Relaxed structures: Fm-3m Ir(111) on Pm-3m NiAl(110)

11 cells of Ir(111) on 6 of NiAl(110), with [2-31] along [1-12]; the film is strained by +2.8% and −3.6% in the plane and +0.3% along its normal. The learned potential PET-MAD placed the film on the substrate, for up to three pairs of terminations. DFT then relaxed up to 6 Å on each side of the interface, with the rest of the substrate held and the rest of the film rigid, and the same atoms of each slab alone.

The interface (Al36Ir66Ni36), relaxed in r2SCAN+rVV10:
138
Lattice="5.7145 4.0408 0 -5.7145 8.0815 0 0 0 38.4" pbc="T T F"
Al -1.429 4.044 7.535
Al 1.428 4.044 7.535
Al 4.285 4.044 7.535
Al -4.286 8.085 7.535
Al -1.429 8.085 7.535
Al 1.428 8.085 7.535
Ni 0 2.023 7.673
Ni 2.857 2.023 7.673
Ni -2.857 6.063 7.673
Ni 0 6.063 7.673
Ni 2.857 6.063 7.673
Ni 0 10.104 7.673
Al -1.429 2.02 9.595
Al 1.428 2.02 9.595
Ni -0.001 4.04 9.65
Ni 2.856 4.04 9.65
Ni 5.714 4.04 9.65
Al -1.43 6.061 9.595
Al 1.428 6.061 9.595
Ni -2.858 8.081 9.65
Ni -0.001 8.081 9.65
Ni 2.856 8.081 9.65
Al -1.43 10.102 9.595
Al 1.428 10.102 9.595
Ni 0 2.02 11.618
Ni 2.857 2.02 11.618
Al -1.429 4.041 11.627
Al 1.428 4.041 11.627
Al 4.285 4.041 11.627
Ni -2.857 6.061 11.618
Ni 0 6.061 11.618
Ni 2.857 6.061 11.618
Al -4.286 8.082 11.627
Al -1.429 8.082 11.627
Al 1.428 8.082 11.627
Ni 0 10.102 11.618
Ni 0 4.019 13.644
Ni 2.848 4.032 13.631
Ni -2.865 4.056 13.639
Al 1.423 6.059 13.629
Ni 0.004 8.088 13.622
Al 1.428 2.003 13.664
Ni 5.702 4.051 13.682
Al -4.285 6.081 13.661
Al -1.419 6.058 13.652
Al 4.269 6.062 13.655
Ni -2.842 8.078 13.684
Al -1.427 10.104 13.661
Al 1.42 4 15.65
Al 1.413 8.116 15.635
Ni -0.045 1.994 15.701
Al -1.442 4.033 15.657
Al 4.235 4.045 15.664
Ni -2.819 6.09 15.696
Ni 0.053 6.059 15.671
Ni 2.776 6.054 15.671
Al -4.278 8.092 15.694
Al -1.374 8.088 15.666
Ni -2.844 10.084 15.717
Ni 0.003 10.138 15.718
Ni -2.943 4.227 17.546
Ni 0.023 3.82 17.565
Al 1.431 1.818 17.71
Ni 2.78 3.926 17.659
Ni 5.516 4.165 17.667
Al -1.222 5.964 17.696
Al 4.023 6.133 17.711
Al -4.25 6.298 17.704
Ni -2.614 7.985 17.691
Ni 0.079 8.21 17.68
Al -1.408 10.127 17.731
Al 1.4 6.033 17.774
Ir -0.494 1.872 19.785
Ir -4.244 8.114 19.762
Ir 2.029 2.661 19.92
Ir 4.576 3.368 19.895
Ir -0.087 4.487 19.92
Ir 2.559 5.185 19.857
Ir -2.226 6.295 19.86
Ir 0.41 7.022 19.892
Ir 3.048 7.723 19.925
Ir -1.642 8.843 19.881
Ir 0.925 9.534 19.918
Ir -0.038 0.406 22.076
Ir 0.479 2.986 22.084
Ir 3.085 3.717 22.134
Ir -1.62 4.818 22.061
Ir 0.998 5.548 22.091
Ir 3.609 6.277 22.088
Ir -3.724 6.656 22.093
Ir -1.116 7.381 22.107
Ir 1.515 8.108 22.106
Ir -3.171 9.22 22.063
Ir -0.585 9.966 22.082
Ir 1.014 1.519 24.291
Ir -1.057 3.353 24.299
Ir 1.535 4.088 24.311
Ir 4.141 4.822 24.312
Ir -3.145 5.191 24.293
Ir -0.545 5.923 24.295
Ir 2.063 6.657 24.298
Ir -2.628 7.762 24.306
Ir -0.029 8.494 24.291
Ir -2.106 10.329 24.293
Ir 0.488 11.071 24.305
Ir -0.52 1.889 26.513
Ir 2.077 2.623 26.513
Ir 4.675 3.358 26.513
Ir -2.598 3.725 26.513
Ir -0.001 4.46 26.513
Ir 2.597 5.195 26.513
Ir -2.079 6.297 26.513
Ir 0.519 7.031 26.513
Ir -4.157 8.133 26.513
Ir -1.559 8.868 26.513
Ir 1.038 9.603 26.513
Ir 0.029 0.426 28.714
Ir 0.548 2.997 28.714
Ir 3.146 3.732 28.714
Ir -1.53 4.834 28.714
Ir 1.068 5.569 28.714
Ir 3.665 6.303 28.714
Ir -3.608 6.671 28.714
Ir -1.01 7.405 28.714
Ir 1.587 8.14 28.714
Ir -3.088 9.242 28.714
Ir -0.491 9.977 28.714
Ir 1.098 1.536 30.881
Ir -0.98 3.372 30.881
Ir 1.618 4.107 30.881
Ir 4.215 4.842 30.881
Ir -3.058 5.209 30.881
Ir -0.46 5.944 30.881
Ir 2.137 6.678 30.881
Ir -2.538 7.78 30.881
Ir 0.059 8.515 30.881
Ir -2.019 10.352 30.881
Ir 0.579 11.086 30.881

The strained slab of Fm-3m Ir(111) alone (Ir66), relaxed in r2SCAN+rVV10:
66
Lattice="5.7145 4.0408 0 -5.7145 8.0815 0 0 0 24" pbc="T T F"
Ir -0.633 1.888 6.529
Ir 1.965 2.622 6.529
Ir 4.562 3.357 6.529
Ir -0.113 4.459 6.529
Ir 2.484 5.194 6.529
Ir -2.191 6.296 6.529
Ir 0.406 7.031 6.529
Ir 3.004 7.765 6.529
Ir -4.269 8.133 6.529
Ir -1.672 8.867 6.529
Ir 0.926 9.602 6.529
Ir -0.082 0.422 8.691
Ir 0.438 2.993 8.691
Ir 3.035 3.728 8.691
Ir -1.64 4.83 8.691
Ir 0.957 5.565 8.691
Ir 3.555 6.299 8.691
Ir -3.718 6.667 8.691
Ir -1.121 7.402 8.691
Ir 1.477 8.136 8.691
Ir -3.199 9.238 8.691
Ir -0.601 9.973 8.691
Ir 0.989 1.541 10.904
Ir -1.089 3.378 10.904
Ir 1.509 4.113 10.904
Ir 4.106 4.847 10.904
Ir -3.167 5.215 10.904
Ir -0.569 5.949 10.904
Ir 2.028 6.684 10.904
Ir -2.647 7.786 10.904
Ir -0.05 8.521 10.904
Ir -2.128 10.357 10.904
Ir 0.47 11.092 10.904
Ir -0.546 1.901 13.119
Ir 2.051 2.636 13.119
Ir 4.649 3.37 13.119
Ir -2.624 3.738 13.119
Ir -0.027 4.473 13.119
Ir 2.571 5.207 13.119
Ir -2.105 6.309 13.119
Ir 0.493 7.044 13.119
Ir -4.183 8.146 13.119
Ir -1.585 8.881 13.119
Ir 1.012 9.615 13.119
Ir 0.003 0.438 15.319
Ir 0.522 3.01 15.319
Ir 3.12 3.744 15.319
Ir -1.556 4.846 15.319
Ir 1.042 5.581 15.319
Ir 3.639 6.316 15.319
Ir -3.634 6.683 15.319
Ir -1.036 7.418 15.319
Ir 1.561 8.153 15.319
Ir -3.114 9.255 15.319
Ir -0.517 9.989 15.319
Ir 1.072 1.548 17.487
Ir -1.006 3.385 17.487
Ir 1.592 4.12 17.487
Ir 4.189 4.854 17.487
Ir -3.084 5.222 17.487
Ir -0.486 5.956 17.487
Ir 2.111 6.691 17.487
Ir -2.564 7.793 17.487
Ir 0.033 8.528 17.487
Ir -2.045 10.364 17.487
Ir 0.553 11.099 17.487
